Relaxed crystal structures

ScIn3O6 (P6/mmm), relaxed in r2SCAN:
{"group": "P6/mmm", "cell": {"a": 9.842, "c": 3.048}, "sites": [["Sc", "2c", "1/3", "2/3", 0], ["In", "6k", 0.3283, 0, 0.5], ["O", "6l", 0.1651, 0.3302, 0], ["O", "6m", 0.4226, 0.8452, 0.5]]}

ScIn3O6 (Pcca), relaxed in r2SCAN:
{"group": "Pcca", "cell": {"a": 10.078, "b": 10.09, "c": 10.079}, "sites": [["Sc", "4d", 0.25, 0, 0.4649], ["Sc", "4c", 0, 0.9672, 0.25], ["In", "4e", 0.25, 0.5, 0.033], ["In", "4c", 0, 0.4663, 0.25], ["In", "8f", 0.2504, 0.2464, 0.2491], ["In", "8f", 0.4669, 0.2464, -0.0006], ["O", "8f", 0.3912, 0.3795, 0.1541], ["O", "8f", 0.3798, 0.1479, 0.3919], ["O", "8f", 0.1552, 0.3884, 0.3812], ["O", "8f", 0.8912, 0.8861, 0.6562], ["O", "8f", 0.8815, 0.6553, 0.8911], ["O", "8f", 0.6516, 0.898, 0.8821]]}

ScIn3O6 (P-1), relaxed in r2SCAN:
{"group": "P-1", "cell": {"a": 8.727, "b": 14.274, "c": 10.078, "alpha": 90.11, "beta": 125.28, "gamma": 89.94}, "sites": [["Sc", "1d", 0.5, 0, 0], ["Sc", "1f", 0.5, 0, 0.5], ["Sc", "2i", 0.037, 0.0167, 0.7742], ["Sc", "2i", 0.284, 0.1036, 0.1419], ["Sc", "2i", 0.7514, 0.1207, 0.8401], ["In", "2i", 0.2182, 0.1388, 0.6086], ["In", "2i", 0.7505, 0.1217, 0.3426], ["In", "2i", 0.0003, 0.2458, 0.2479], ["In", "2i", -0.0003, 0.2467, 0.7509], ["In", "2i", 0.4674, 0.2299, 0.4821], ["In", "2i", 0.5338, 0.2635, 0.0173], ["In", "2i", 0.7829, 0.3554, 0.891], ["In", "2i", 0.7169, 0.3908, 0.3577], ["In", "2i", 0.2495, 0.3735, 0.6579], ["In", "2i", 0.2503, 0.3727, 0.1598], ["In", "1e", 0.5, 0.5, 0], ["In", "1h", 0.5, 0.5, 0.5], ["In", "2i", 0.0337, 0.5172, 0.2656], ["O", "2i", 0.7357, 0.0232, 0.9856], ["O", "2i", 0.2758, 0.0193, 0.755], ["O", "2i", 0.2269, 0.0054, 0.2675], ["O", "2i", 0.9563, 0.1258, 0.6003], ["O", "2i", 0.5432, 0.1124, 0.3894], ["O", "2i", 0.4835, 0.1324, 0.0891], ["O", "2i", 0.0095, 0.109, 0.349], ["O", "2i", 0.0344, 0.1307, 0.9137], ["O", "2i", 0.4702, 0.109, 0.6266], ["O", "2i", 0.2373, 0.2693, 0.4995], ["O", "2i", 0.7282, 0.2492, 0.7103], ["O", "2i", 0.7727, 0.2646, 0.2772], ["O", "2i", 0.763, 0.2223, -0.0031], ["O", "2i", 0.271, 0.2438, 0.79], ["O", "2i", 0.229, 0.2267, 0.2203], ["O", "2i", 0.9917, 0.3838, 0.1514], ["O", "2i", 0.963, 0.3619, 0.5915], ["O", "2i", 0.5364, 0.3843, 0.8782], ["O", "2i", 0.5088, 0.3624, 0.4099], ["O", "2i", 0.4557, 0.381, 0.1095], ["O", "2i", 0.0447, 0.3657, 0.9042], ["O", "2i", 0.7364, 0.5228, 0.4861], ["O", "2i", 0.272, 0.5184, 0.2442], ["O", "2i", 0.2273, 0.5041, 0.7684]]}

ScIn3O6 (P-1), relaxed in r2SCAN:
{"group": "P-1", "cell": {"a": 7.921, "b": 5.467, "c": 5.579, "alpha": 89.84, "beta": 89.7, "gamma": 90.11}, "sites": [["Sc", "2i", 0.1105, 0.7529, 0.0275], ["In", "2i", 0.3833, 0.7466, 0.5313], ["In", "2i", 0.8874, 0.7516, 0.4706], ["In", "2i", 0.6174, 0.7475, 0.971], ["O", "2i", 0.8534, 0.601, 0.1022], ["O", "2i", 0.6517, 0.8891, 0.6019], ["O", "2i", 0.1499, 0.6108, 0.3892], ["O", "2i", 0.3433, 0.8867, 0.9013], ["O", "2i", 0.0004, 0.0448, 0.2423], ["O", "2i", 0.4994, 0.457, 0.7499]]}

ScIn3O6 (P1), relaxed in r2SCAN:
{"group": "P1", "cell": {"a": 8.723, "b": 14.287, "c": 10.08, "alpha": 90.06, "beta": 125.33, "gamma": 89.96}, "sites": [["Sc", "1a", 0.5, 0, 0], ["Sc", "1a", 0.5002, 0, 0.4999], ["Sc", "1a", 0.9645, 0.9831, 0.2307], ["Sc", "1a", 0.0376, 0.0162, 0.7701], ["Sc", "1a", 0.2868, 0.1021, 0.1425], ["Sc", "1a", 0.2146, 0.1352, 0.6066], ["Sc", "1a", 0.7513, 0.1183, 0.8388], ["Sc", "1a", 0.7506, 0.118, 0.3419], ["In", "1a", 0.0008, 0.2425, 0.2492], ["In", "1a", 0.0008, 0.2429, 0.7491], ["In", "1a", 0.4668, 0.2265, 0.4819], ["In", "1a", 0.5338, 0.2595, 0.0155], ["In", "1a", 0.7845, 0.3515, 0.8908], ["In", "1a", 0.7181, 0.3858, 0.3566], ["In", "1a", 0.251, 0.3692, 0.6565], ["In", "1a", 0.2511, 0.3687, 0.1591], ["In", "1a", 0.5012, 0.496, 0.4988], ["In", "1a", 0.501, 0.4956, -0.0008], ["In", "1a", 0.9676, 0.4785, 0.7332], ["In", "1a", 0.0343, 0.5134, 0.2644], ["In", "1a", 0.2844, 0.605, 0.641], ["In", "1a", 0.2176, 0.6398, 0.1076], ["In", "1a", 0.7512, 0.6224, 0.3412], ["In", "1a", 0.7511, 0.6222, 0.8394], ["In", "1a", 0.0011, 0.7494, 0.749], ["In", "1a", 0.0008, 0.7498, 0.2496], ["In", "1a", 0.4681, 0.7319, 0.9816], ["In", "1a", 0.5345, 0.7666, 0.5175], ["In", "1a", 0.7839, 0.8588, 0.3913], ["In", "1a", 0.7161, 0.8921, 0.8572], ["In", "1a", 0.2509, 0.8748, 0.1584], ["In", "1a", 0.2505, 0.8761, 0.659], ["O", "1a", 0.2657, 0.9766, 0.0108], ["O", "1a", 0.7385, 0.0233, 0.9891], ["O", "1a", 0.7256, 0.9826, 0.2487], ["O", "1a", 0.2771, 0.0203, 0.7519], ["O", "1a", 0.7742, 0.9956, 0.7274], ["O", "1a", 0.2275, 0.0059, 0.2688], ["O", "1a", 0.9554, 0.1232, 0.5939], ["O", "1a", 0.5494, 0.1102, 0.3899], ["O", "1a", 0.489, 0.1298, 0.0938], ["O", "1a", 0.0123, 0.106, 0.3565], ["O", "1a", 0.0365, 0.1292, 0.9125], ["O", "1a", 0.4654, 0.1064, 0.6261], ["O", "1a", 0.2371, 0.2646, 0.4997], ["O", "1a", 0.7284, 0.2458, 0.7093], ["O", "1a", 0.7724, 0.2577, 0.2787], ["O", "1a", 0.7652, 0.2194, -0.0023], ["O", "1a", 0.2724, 0.2366, 0.7858], ["O", "1a", 0.2293, 0.2234, 0.2207], ["O", "1a", 0.9925, 0.3801, 0.1509], ["O", "1a", 0.9649, 0.3578, 0.591], ["O", "1a", 0.5367, 0.38, 0.877], ["O", "1a", 0.5097, 0.3584, 0.409], ["O", "1a", 0.4566, 0.3762, 0.1082], ["O", "1a", 0.0462, 0.3616, 0.9033], ["O", "1a", 0.2645, 0.4733, 0.5126], ["O", "1a", 0.7376, 0.5183, 0.485], ["O", "1a", 0.7289, 0.4772, 0.7548], ["O", "1a", 0.2729, 0.5141, 0.2429], ["O", "1a", 0.7737, 0.4913, 0.2311], ["O", "1a", 0.2287, 0.4998, 0.7671], ["O", "1a", 0.9562, 0.6305, 0.0951], ["O", "1a", 0.5459, 0.6147, 0.8899], ["O", "1a", 0.4925, 0.6334, 0.589], ["O", "1a", 0.0091, 0.6115, 0.847], ["O", "1a", 0.0373, 0.6341, 0.4071], ["O", "1a", 0.4651, 0.611, 0.121], ["O", "1a", 0.2374, 0.7709, 0], ["O", "1a", 0.7292, 0.7532, 0.2097], ["O", "1a", 0.7726, 0.7674, 0.7768], ["O", "1a", 0.7644, 0.7268, 0.499], ["O", "1a", 0.2735, 0.7452, 0.2906], ["O", "1a", 0.2288, 0.7311, 0.721], ["O", "1a", 0.9937, 0.8879, 0.6528], ["O", "1a", 0.9647, 0.8653, 0.092], ["O", "1a", 0.538, 0.8884, 0.3799], ["O", "1a", 0.5095, 0.8654, 0.9118], ["O", "1a", 0.4541, 0.8841, 0.6074], ["O", "1a", 0.0435, 0.8717, 0.4006]]}

ScIn3O6 (C2), relaxed in r2SCAN:
{"group": "C2", "cell": {"a": 14.253, "b": 10.078, "c": 14.269, "beta": 89.99}, "sites": [["Sc", "2a", 0, 0.9535, 0], ["Sc", "2a", 0, 0.466, 0], ["Sc", "4c", 0.2672, -0.0045, 0.9836], ["Sc", "4c", 0.1244, 0.7446, 0.1206], ["Sc", "4c", 0.3579, 0.2459, 0.1038], ["In", "4c", 0.1253, 0.2447, 0.1219], ["In", "4c", 0.3912, 0.7437, 0.1384], ["In", "4c", 0.517, 0.4927, 0.2288], ["In", "4c", 0.4831, -0.0044, 0.2637], ["In", "4c", 0.2492, 0.5275, 0.247], ["In", "4c", 0.25, 0.0293, 0.2463], ["In", "4c", 0.3749, 0.2442, 0.3726], ["In", "4c", 0.3753, 0.7445, 0.3732], ["In", "4c", 0.6085, 0.2457, 0.3553], ["In", "4c", 0.1415, 0.2434, 0.3911], ["In", "2b", 0, 0.9592, 0.5], ["In", "2b", 0, 0.4617, 0.5], ["In", "4c", 0.2666, 0.4944, 0.4826], ["O", "4c", 0.6019, 0.1147, 0.0064], ["O", "4c", 0.369, 0.8494, 0.0116], ["O", "4c", 0.1428, 0.8854, 0.0121], ["O", "4c", 0.2471, 0.3751, 0.1436], ["O", "4c", 0.4884, 0.3332, 0.1241], ["O", "4c", 0.5112, 0.8872, 0.1375], ["O", "4c", 0.5071, 0.609, 0.0978], ["O", "4c", 0.2587, 0.6487, 0.1151], ["O", "4c", 0.24, 0.1048, 0.1017], ["O", "4c", 0.6205, 0.6495, 0.2583], ["O", "4c", 0.6063, 0.106, 0.2334], ["O", "4c", 0.3927, 0.6036, 0.2577], ["O", "4c", 0.3787, 0.1525, 0.2339], ["O", "4c", 0.3531, 0.8768, 0.2545], ["O", "4c", 0.1482, 0.8747, 0.2366], ["O", "4c", 0.2564, 0.3766, 0.3512], ["O", "4c", 0.4934, 0.1128, 0.3956], ["O", "4c", 0.4894, 0.3859, 0.3543], ["O", "4c", 0.261, 0.1026, 0.3916], ["O", "4c", 0.5113, 0.8404, 0.369], ["O", "4c", 0.2387, 0.6491, 0.377], ["O", "4c", 0.6025, 0.6123, 0.508], ["O", "4c", 0.371, 0.3383, 0.5108], ["O", "4c", 0.1429, 0.3844, 0.5116]]}

ScIn3O6 (R-3), relaxed in r2SCAN:
{"group": "R-3", "cell": {"a": 5.463, "c": 28.981}, "sites": [["Sc", "6c", 0, 0, 0.3226], ["In", "6c", 0, 0, 0.0703], ["In", "6c", 0, 0, 0.1784], ["In", "6c", 0, 0, 0.4277], ["O", "18f", 0.7036, -0.0005, 0.1245], ["O", "18f", 0.295, -0.0085, 0.3736]]}

ScIn3O6 (Ibca), relaxed in r2SCAN:
{"group": "Ibca", "cell": {"a": 10.089, "b": 10.1, "c": 10.066}, "sites": [["In", "8b", 0.25, 0.25, 0.25], ["Sc", "8c", 0.4666, 0, 0.25], ["In", "8d", 0.25, 0.4676, 0], ["In", "8e", 0, 0.25, 0.4669], ["O", "16f", 0.3939, 0.1496, 0.3796], ["O", "16f", 0.383, 0.3931, 0.157], ["O", "16f", 0.153, 0.3815, 0.3896]]}

ScIn3O6 (P2/c), relaxed in r2SCAN:
{"group": "P2/c", "cell": {"a": 10.084, "b": 10.077, "c": 10.085, "beta": 90.16}, "sites": [["Sc", "2a", 0, 0, 0], ["Sc", "2e", 0, 0.2094, 0.25], ["Sc", "4g", 0.2461, 0.0005, 0.2154], ["In", "2b", 0.5, 0.5, 0], ["In", "2c", 0, 0.5, 0], ["In", "2d", 0.5, 0, 0], ["In", "2e", 0, 0.7195, 0.25], ["In", "2f", 0.5, 0.2813, 0.25], ["In", "2f", 0.5, 0.7856, 0.25], ["In", "4g", 0.2149, 0.2472, 0.4978], ["In", "4g", 0.2488, 0.4989, 0.2834], ["In", "4g", 0.2821, 0.2476, 0.0001], ["O", "4g", 0.0924, 0.3631, 0.3566], ["O", "4g", 0.0953, 0.1265, 0.6398], ["O", "4g", 0.1271, 0.1383, 0.0976], ["O", "4g", 0.1314, 0.3594, 0.9044], ["O", "4g", 0.1373, 0.0881, 0.3653], ["O", "4g", 0.1403, 0.4022, 0.6312], ["O", "4g", 0.3567, 0.0918, 0.8662], ["O", "4g", 0.359, 0.4034, 0.1313], ["O", "4g", 0.366, 0.1385, 0.5961], ["O", "4g", 0.3677, 0.3581, 0.4041], ["O", "4g", 0.3984, 0.1284, 0.144], ["O", "4g", 0.4038, 0.3671, 0.8595]]}
